Relaxed structures: amorphous Ta62Hf23Si8Sr7 oxide

A learned potential made each cell by melting and quenching, and DFT then relaxed it at 0 K.

A cell of the glass, with its volume free (Hf7O70Si2Sr2Ta20), relaxed in r2SCAN+rVV10:
101
Lattice="11.1792 0 0 0 11.1792 0 0 0 11.1792" pbc="T T T"
O 3.242 6.683 0.022
Si 8.597 1.333 0.385
Ta 3.391 10.553 0.43
O 10.503 8.521 0.526
O 8.363 2.945 0.591
Hf 5.607 1.418 0.819
O 10.044 0.929 0.906
Ta 8.552 4.784 0.98
O 1.66 9.944 0.959
Ta 11.007 10.46 0.964
O 3.599 1.012 1.231
O 7.462 0.523 1.29
O 5.545 6.863 1.479
O 4.341 9.467 1.613
O 8.628 7.045 1.7
Sr 1.644 5.493 1.824
O 10.1 4.708 1.915
Si 9.882 8.042 1.97
O 5.755 2.685 2.205
O 9.52 9.627 2.352
O 7.233 5.076 2.452
O 0.492 0.251 2.617
O 6.93 8.881 2.693
O 11.066 7.38 2.845
Ta 6.873 6.996 2.936
O 2.938 7.15 3.116
O 4.016 4.608 3.296
Ta 7.805 10.513 3.323
Hf 4.133 8.753 3.46
O 6.102 0.034 3.761
O 8.911 0.899 3.771
Hf 5.892 3.755 3.794
O 2.25 9.381 3.789
O 5.269 7.174 4.059
O 3.087 0.567 4.155
Ta 1.235 10.991 4.219
Sr 10.04 5.169 4.426
O 1.618 5.62 4.427
O 7.817 3.421 4.477
O 7.914 6.746 4.532
Hf 1.202 7.691 4.461
Ta 3.622 5.799 4.676
O 5.065 2.383 4.93
O 0.073 9.567 4.869
O 8.359 9.729 4.887
Ta 4.682 0.585 5.086
Ta 8.709 2.003 5.258
O 5.621 5.172 5.311
O 4.587 9.673 5.312
O 10.371 2.992 5.454
O 0.716 0.979 5.55
O 10.782 7.187 5.615
O 3.049 7.586 5.61
Hf 9.722 8.759 6.087
O 7.222 1.292 6.246
Hf 7.014 6.164 6.335
O 3.372 5.051 6.444
O 8.717 4.97 6.504
O 4.023 0.628 6.848
Ta 0.255 2.215 6.998
O 1.945 3.011 6.984
O 8.104 7.867 7.021
O 9.511 1.304 7.094
O 5.664 7.554 7.143
Ta 3.921 8.651 7.051
O 2.299 9.685 7.286
O 10.579 9.643 7.618
O 5.238 3.609 7.709
Ta 3.317 3.94 7.966
O 7.693 10.313 8.049
O 0.778 0.835 8.21
Ta 7.868 1.028 8.163
O 10.596 3.552 8.172
O 5.088 9.767 8.165
Ta 9.207 4.811 8.307
O 10.247 6.383 8.252
O 7.212 5.563 8.381
Ta 6.961 8.609 8.441
O 6.021 1.18 8.547
O 3.262 7.512 8.457
Ta 0.913 10.172 8.61
Ta 4.273 0.503 8.74
O 7.935 3.128 8.655
O 2.006 4.978 8.926
O 3.442 2.177 8.995
Ta 6.245 3.98 9.251
O 0.839 8.204 9.326
O 4.543 5.081 9.545
O 8.393 8.22 9.626
Ta 2.049 6.68 9.716
O 2.729 10.617 9.697
O 5.813 7.9 9.932
O 8.429 0.918 10.018
Hf 10.168 7.301 9.994
O 11.161 10.579 10.284
O 9.216 5.43 10.414
O 5.795 2.703 10.573
O 5.018 11.09 10.576
O 6.666 5.174 10.941
O 0.584 6.247 10.895
Ta 5.211 6.45 10.87

A cell of the glass, with its volume free (Hf7O67Si3Sr2Ta18), relaxed in r2SCAN+rVV10:
97
Lattice="11.1583 0 0 0 11.1583 0 0 0 11.1583" pbc="T T T"
O 9.518 0.72 0.086
Sr 6.336 3.127 0.11
O 8.954 6.004 0.08
O 6.092 5.573 0.209
O 2.046 7.651 0.182
O 4.37 1.605 0.264
O 0.622 4.645 0.535
Hf 9.738 4.38 0.957
Hf 2.267 5.962 1.225
Ta 5.698 7.295 1.429
Hf 10.936 0.406 1.453
O 1.622 1.418 1.548
O 0.921 9.617 1.642
O 7.814 4.142 1.727
O 4.068 6.415 1.831
Ta 3.406 1.642 1.9
O 10.119 2.508 2.003
O 4.016 3.53 2.002
O 9.593 10.236 2.256
O 5.303 8.845 2.362
O 4.112 0.102 2.65
O 6.95 6.64 2.635
O 0.874 7.036 2.57
O 9.98 5.189 2.801
Si 1.091 8.64 2.947
O 2.006 4.828 3.077
Ta 7.353 4.906 3.361
O 2.589 8.665 3.552
O 10.954 0.73 3.655
Ta 3.727 4.089 3.849
Ta 9.911 2.273 3.884
O 5.647 4.363 3.894
Ta 0.298 5.485 3.911
Hf 4.198 9.693 3.85
O 3.178 2.22 3.966
O 8.022 3.094 4.019
O 0.143 9.228 4.113
Ta 9.531 10.197 4.112
O 8.406 0.678 4.157
O 11.054 3.653 4.576
O 8.252 5.69 4.782
O 3.609 5.831 4.808
O 10.669 6.861 4.841
O 8.631 8.652 4.77
O 5.626 1.335 4.941
O 5.25 8.678 5.322
O 3.201 10.752 5.351
Ta 7.267 1.969 5.47
O 9.346 2.249 5.873
O 3.718 3.591 5.9
O 1.269 5.324 5.875
Ta 8.983 7.06 5.878
O 10.199 10.759 5.913
Hf 3.792 1.355 5.959
Sr 1.233 9.406 6.388
Ta 3.186 5.391 6.595
O 6.752 3.364 6.705
O 7.21 7.161 6.667
O 7.751 0.597 6.754
O 9.744 5.397 6.842
Ta 5.4 7.71 6.859
O 3.457 7.265 7.076
O 10.162 8.115 7.089
Ta 9.823 0.956 7.205
Ta 0.092 4.416 7.233
O 5.136 5.48 7.307
O 0.017 2.538 7.385
O 5.103 0.636 7.471
O 2.628 1.447 7.619
Si 6.07 4.238 7.921
O 0.216 0.077 8.059
O 2.086 4.556 8.052
O 5.753 9.017 8.112
Hf 6.723 10.806 8.259
O 8.788 10.237 8.477
O 8.957 1.618 8.787
Ta 9.805 8.731 8.847
O 5.193 3.239 8.857
O 7.132 5.005 8.894
O 0.744 8.792 8.897
O 8.43 7.535 9.033
O 11.073 4.857 9.08
Ta 1.48 0.943 9.184
Hf 4.374 1.384 9.315
O 2.976 11.028 9.574
O 6.205 0.634 9.81
O 2.531 2.511 9.877
Ta 1.492 4.112 9.978
O 0.106 2.29 10.077
Si 9.629 1.935 10.215
Ta 7.443 6.355 10.266
O 2.865 5.156 10.628
O 8.856 3.246 10.713
O 0.759 10.971 10.737
O 10.281 8.594 10.799
Ta 0.923 9.033 10.779
O 6.59 7.961 10.999

A cell of the glass, with its volume free (Hf7O70Si2Sr2Ta20), relaxed in r2SCAN+rVV10:
101
Lattice="11.07 0 0 0 11.07 0 0 0 11.07" pbc="T T T"
O 0.658 6.592 0.058
Ta 2.059 1.63 0.202
O 9.325 0.213 0.338
O 2.237 8.939 0.338
O 10.725 9.306 0.54
O 8.07 2.705 0.609
O 0.61 3.105 0.734
O 2.64 4.873 0.71
O 7.299 5.244 0.691
O 4.943 9.839 1.025
Ta 4.89 0.9 1.059
O 3.508 2.386 1.076
Ta 0.833 7.992 1.291
O 1.258 0.81 1.846
O 5.936 2.603 1.783
Ta 6.816 9.297 1.937
O 6.674 0.298 1.963
O 9.821 1.909 1.995
O 5.024 5.603 2.001
O 6.773 7.447 1.964
Si 6.63 5.846 2.1
O 8.653 9.468 2.15
Hf 10.287 10.795 2.235
Ta 3.146 5.613 2.321
Ta 7.777 1.812 2.363
O 2.422 7.329 2.375
O 10.525 7.127 2.479
Hf 0.078 3.239 2.827
O 1.109 5.062 2.832
O 4.11 0.699 2.882
O 0.464 9.344 2.9
O 9.767 4.666 3.225
O 7.257 5.32 3.477
O 8.804 0.466 3.636
Ta 2.432 0.786 3.689
O 1.747 2.728 3.776
O 5.969 9.38 3.752
O 7.388 2.69 3.95
Ta 10.983 6.113 3.94
O 3.321 4.832 4.001
O 0.396 0.406 4.209
O 2.549 10.08 4.307
O 10.054 2.632 4.545
Hf 8.418 4.273 4.758
O 0.681 7.615 4.898
Ta 0.782 9.517 4.929
O 5.351 6.777 5.059
O 3.149 1.574 5.26
Ta 9.772 0.947 5.419
Ta 2.708 3.584 5.366
O 9.61 6.017 5.444
Ta 5.426 8.653 5.416
Sr 5.668 1.406 5.543
O 0.771 4.696 5.518
O 10.054 10.017 5.587
O 4.599 3.559 5.748
O 4.659 10.353 6.241
O 8.219 1.469 6.354
O 7.064 4.451 6.394
Hf 5.234 5.338 6.367
O 6.907 8.628 6.401
O 3.093 5.467 6.479
O 3.659 8.145 6.504
O 9.373 3.754 6.709
O 1.525 9.63 6.673
O 11.008 1.358 6.922
Sr 9.177 8.206 7.017
O 2.207 3.086 7.126
Ta 10.688 5.047 7.085
O 0.697 6.737 7.441
Ta 3.305 9.958 7.533
Ta 2.544 6.909 7.583
O 6.157 2.23 7.828
Ta 7.792 2.932 7.792
O 2.494 0.552 8.067
Ta 1.228 1.926 8.205
O 4.912 6.255 8.18
O 9.36 5.957 8.377
O 0.333 4.041 8.525
O 2.697 8.48 8.812
O 9.209 9.632 8.9
O 4.553 10.024 9.019
O 8.916 2.138 9.101
O 7.422 4.293 9.331
O 2.684 5.822 9.265
Si 4.31 5.972 9.68
O 2.227 2.917 9.794
O 0.452 1.196 9.939
Ta 8.661 5.612 10.154
O 4.859 4.639 10.311
O 5.668 1.542 10.544
Hf 1.15 4.718 10.467
O 4.504 7.34 10.567
Ta 3.884 9.164 10.592
Ta 8.98 9.4 10.648
O 10.02 4.494 10.691
O 8.864 7.399 10.663
Hf 9.851 2.104 10.847
O 3.282 0.188 10.958
Hf 6.242 3.41 10.955
O 7.145 9.466 11.053

A cell of the glass, with its volume free (Hf7O67Si3Sr2Ta18), relaxed in r2SCAN+rVV10:
97
Lattice="11.1055 0 0 0 11.1055 0 0 0 11.1055" pbc="T T T"
Ta 0.263 1.757 0.143
Hf 6.144 1.8 0.089
O 5.299 3.674 0.071
O 7.315 11 0.289
O 4.484 0.811 0.447
O 9.362 6.541 0.471
Sr 8.861 4.106 0.565
O 0.159 10.524 0.693
Ta 3.841 8.303 0.819
Hf 0.174 8.531 0.832
O 6.521 6.332 0.877
O 1.007 6.605 1.041
Ta 4.749 5.106 1.104
Hf 9.273 11.028 1.073
O 1.893 1.583 1.17
O 2.948 4.492 1.377
Ta 7.983 7.498 1.448
O 9.4 8.96 1.527
O 9.967 1.692 1.697
O 7.212 2.435 1.652
O 3.808 9.82 1.822
Ta 3.328 0.676 1.958
O 3.679 6.843 2.08
Ta 1.861 5.711 2.342
O 6.907 8.863 2.345
O 1.306 8.696 2.551
O 8.034 0.22 2.767
O 5.331 4.622 2.84
O 0.406 4.562 2.873
O 4.228 1.886 2.981
O 8.414 6.55 3.025
Ta 7.936 2.191 3.392
Si 7.262 10.02 3.413
O 8.584 3.97 3.474
O 2.376 11.015 3.509
Si 1.373 9.786 3.718
O 10.991 10.426 3.982
O 5.898 10.637 4.023
O 2.641 4.015 4.189
O 1.732 6.452 4.204
O 0.46 1.971 4.321
Hf 4.564 3.45 4.287
O 6.394 2.262 4.418
O 8.354 9.547 4.482
Ta 0.817 3.726 4.585
Ta 8.85 5.571 4.63
O 8.991 1.558 4.901
O 1.709 9.074 5.178
Ta 10.517 0.565 5.315
O 10.375 4.729 5.311
O 9.627 7.25 5.285
O 4.125 7.286 5.397
Ta 5.408 0.547 5.577
Ta 2.316 7.385 5.698
O 4.104 1.865 5.76
O 5 4.564 5.881
O 7.482 5.419 5.886
O 6.943 8.33 6.155
Ta 8.77 8.665 6.167
O 4.659 10.184 6.42
O 1.134 3.56 6.556
O 9.705 10.341 6.571
O 6.776 0.884 6.764
O 0.448 0.951 6.803
Si 6.183 5.014 6.85
Hf 5.12 8.279 6.86
O 1.391 6.366 7.042
O 6.69 3.676 7.647
O 3.075 8.229 7.605
O 9.203 1.891 7.821
O 5.708 6.28 7.791
Sr 2.597 1.854 7.865
Ta 0.867 4.821 7.949
O 9.003 7.844 7.909
Ta 7.427 2.047 8.249
O 0.577 9.826 8.358
Hf 10.37 0.294 8.505
O 5.902 8.742 8.667
O 8.38 10.428 8.814
O 10.388 5.414 8.87
Ta 2.224 9.315 8.932
O 3.191 10.79 8.894
O 2.184 4.234 8.961
O 6.117 0.754 9.266
O 0.814 1.316 9.444
Ta 9.379 6.906 9.524
O 7.743 5.832 9.597
Hf 6.126 6.981 9.845
Ta 6.876 10.074 9.768
O 7.611 2.662 10.021
O 10.804 8.058 10.041
O 9.713 0.818 10.403
O 7.778 8.281 10.487
O 4.354 6.435 10.707
O 2.311 8.681 10.8
O 11.051 3.497 11.002
O 5.375 8.792 10.995

A cell of the glass, with its volume free (Hf7O71Si2Sr3Ta20), relaxed in r2SCAN+rVV10:
103
Lattice="11.4533 0 0 0 11.4533 0 0 0 11.4533" pbc="T T T"
Hf 9.059 8.556 0.113
Ta 4.904 8.446 0.259
O 8.678 6.69 0.613
O 3.354 7.59 0.613
O 2.792 4.552 1.01
O 7.308 0.422 1.051
Ta 1.326 7.851 1.19
O 10.554 1.841 1.444
O 10.877 8.204 1.475
O 4.576 10.152 1.472
O 6.072 8.208 1.759
Hf 6.764 10.215 1.971
O 8.548 9.245 2.11
Sr 6.866 5.988 2.179
Si 2.685 5.245 2.449
O 1.538 6.403 2.403
O 2.173 9.091 2.391
O 10.966 10.49 2.71
O 4.094 6.012 2.883
Ta 10.582 0.802 3.029
O 2.364 0.098 3.155
Ta 3.609 10.046 3.169
Ta 10.054 8.808 3.375
O 2.368 4.211 3.642
O 5.701 10.707 3.621
O 8.928 1.003 3.657
O 8.99 7.208 3.875
O 7.341 4.742 4.116
O 10.669 4.694 4.203
O 3.842 8.409 4.198
Si 4.235 6.847 4.31
O 11.397 7.806 4.277
O 0.293 1.421 4.389
O 5.818 6.835 4.598
O 9.47 9.892 4.829
Ta 1.974 0.635 4.955
O 2.987 2.176 5.012
Sr 8.731 3.015 5.005
Ta 10.37 6.266 4.97
O 3.652 10.936 5.118
O 3.424 5.933 5.418
Hf 5.571 0.078 5.471
O 6.189 1.927 5.467
Ta 2.768 4.064 5.522
Ta 7.057 5.759 5.648
O 1.077 10.355 5.597
O 8.887 5.639 6.067
O 7.096 10.503 6.158
O 1.2 3.962 6.443
O 9.799 0.676 6.529
Ta 8.881 10.423 6.613
O 6.501 4.308 6.654
O 4.054 3.523 6.826
O 11.172 6.312 6.814
O 7.218 7.475 6.778
O 1.744 0.834 7.203
O 9.787 3.274 7.185
Ta 5.697 2.647 7.276
O 9.599 8.817 7.253
O 4.981 0.716 7.415
Ta 1.488 10.155 7.385
O 3.269 9.798 7.727
Hf 11.274 4.524 7.835
O 7.556 2.1 7.872
O 0.866 8.472 7.999
Ta 9.333 1.66 8.147
O 5.114 6.51 8.237
O 5.936 9.39 8.413
Ta 6.678 7.638 8.52
Hf 10.475 7.566 8.454
O 8.662 11.119 8.51
O 0.332 10.959 8.797
O 1.323 5.328 8.924
O 7.268 5.588 8.889
Sr 2.953 7.456 8.945
O 11.184 2.497 9.028
Ta 4.699 10.826 8.974
Ta 1.602 1.434 9.125
O 5.465 3.329 9.088
O 10.102 5.651 9.15
O 3.067 0.36 9.524
O 8.445 7.707 9.571
O 2.338 3.014 9.654
Ta 5.552 5.094 9.73
O 5.981 0.33 9.905
O 9.168 1.499 10.145
O 3.733 5.403 10.175
O 10.679 8.682 10.151
O 4.186 9.556 10.308
Hf 8.512 5.528 10.484
O 5.785 7.281 10.481
Ta 0.016 10.452 10.647
Hf 7.792 0.006 10.661
Ta 1.965 4.807 10.689
O 0.592 0.914 10.834
Ta 10.578 2.544 11.155
O 9.265 3.845 11.22
O 1.256 6.577 11.151
O 0.464 3.799 11.346
O 6.619 4.885 11.272
O 7.256 9.572 11.28
O 1.393 9.512 11.374
O 9.748 10.64 11.424

A cell of the glass, with its volume free (Hf7O67Si3Sr2Ta18), relaxed in r2SCAN+rVV10:
97
Lattice="11.1003 0 0 0 11.1003 0 0 0 11.1003" pbc="T T T"
O 9.268 0 0.198
Sr 1.185 4.258 0.187
O 8.173 6.545 0.328
O 10.926 6.834 0.284
Ta 1.017 8.276 0.256
Ta 0.135 11.087 0.267
O 3.223 5.566 0.531
Ta 4.364 2.645 0.637
Ta 7.519 0.46 0.735
O 5.627 3.999 0.668
O 7.894 2.377 0.829
O 5.339 1.129 0.945
O 4.963 7.311 0.989
O 1.88 0.394 1.167
Hf 6.349 5.761 1.238
O 10.121 4.248 1.254
O 0.024 9.537 1.373
O 2.446 8.271 1.49
O 11.045 1.718 1.588
Hf 9.688 6.228 1.828
O 2.942 2.831 1.857
Sr 4.283 9.992 1.859
Ta 9.407 2.653 1.963
O 6.838 10.309 1.974
O 1.189 5.99 2.442
Hf 3.369 6.596 2.352
O 7.895 5.367 2.531
O 8.681 0.798 2.589
Ta 1.693 1.5 2.761
O 9.533 7.915 2.809
O 5.176 5.579 2.907
O 3.138 0.484 3.422
O 1.04 3.259 3.586
O 4.074 8.133 3.586
O 9.218 3.025 3.741
Ta 7.497 0.038 3.836
O 5.746 0.695 3.946
O 3.023 5.273 3.896
O 10.179 5.464 3.898
O 0.651 0.599 4.148
Ta 0.974 5.048 4.063
O 6.48 3.756 4.248
O 3.888 2.727 4.528
Ta 4.734 4.38 4.522
Hf 8.261 4.589 4.509
O 7.892 9.456 4.504
Hf 9.546 8.114 4.71
Ta 4.184 0.816 5.111
O 8.07 6.599 5.084
O 0.357 7.496 5.114
Si 4.458 8.425 5.12
O 4.406 10.008 5.381
O 8.069 0.811 5.463
O 5.892 7.847 5.544
O 10.202 9.949 5.59
O 1.688 5.434 5.865
Ta 0.714 11.062 5.951
O 2.491 0.626 6.098
O 3.396 7.638 6.083
O 4.99 4.872 6.302
Si 7.217 7.345 6.276
O 8.22 4.33 6.525
Ta 1.586 7.55 6.534
O 10.769 4.143 6.644
O 4.897 1.592 6.686
O 8.451 8.328 6.697
Hf 8.4 10.38 6.694
O 1.327 9.397 6.815
O 0.001 1.202 7.147
O 6.48 10.128 7.309
Ta 1.234 4.541 7.594
O 6.769 6.591 7.628
O 2.507 3.096 7.709
O 1.203 6.483 8.015
Ta 9.281 4.337 8.078
Hf 5.677 4.907 8.234
Ta 3.973 1.926 8.332
O 9.277 10.984 8.335
Si 10.193 1.198 8.542
O 9.237 2.497 8.574
O 9.417 6.281 8.597
O 5.396 3.006 8.785
O 3.863 5.57 8.844
O 4.372 0.152 8.924
Ta 5.83 9.9 9.019
O 0.11 4.29 9.094
O 7.628 4.658 9.096
O 7.35 8.545 9.41
Ta 7.835 6.751 9.534
O 4.673 8.522 9.546
O 0.079 1.227 9.818
O 2.276 7.574 10.035
O 5.969 6.122 10.081
O 0.818 9.787 10.138
O 3.305 2.457 10.209
O 6.762 11.023 10.197
Ta 3.968 6.815 10.289
